Relaxed surfaces of Zr3Se2Te4 (C2/m)

Miller indices refer to the conventional cell with roughly a = 20.5 Å, b = 3.9 Å, c = 6.7 Å, beta = 90.2°. A slab's termination, or an adsorbate's site, needn't be the most stable one. Unless it was free, the lattice is the bulk crystal's, which may come from another functional.

A (001) slab (4 Se, 8 Te and 6 Zr atoms), relaxed in r2SCAN+D4:
18
Lattice="3.9348 0 0 1.9674 10.2259 0 0 0 25.3641" pbc="T T F"
Te 1.967 5.589 7.496
Te 3.935 9.088 7.483
Se 3.935 2.21 7.839
Zr 1.967 3.318 9.278
Zr 3.935 6.801 9.306
Zr 1.967 10.172 9.323
Se 1.967 7.888 10.774
Te 1.967 1.057 11.14
Te 3.935 4.527 11.078
Te 3.935 8.971 14.224
Te 1.967 5.501 14.286
Se 3.935 2.14 14.59
Zr 1.967 10.081 16.041
Zr 1.967 3.227 16.058
Zr 3.935 6.709 16.086
Se 1.967 7.817 17.525
Te 1.967 0.939 17.881
Te 3.935 4.438 17.868
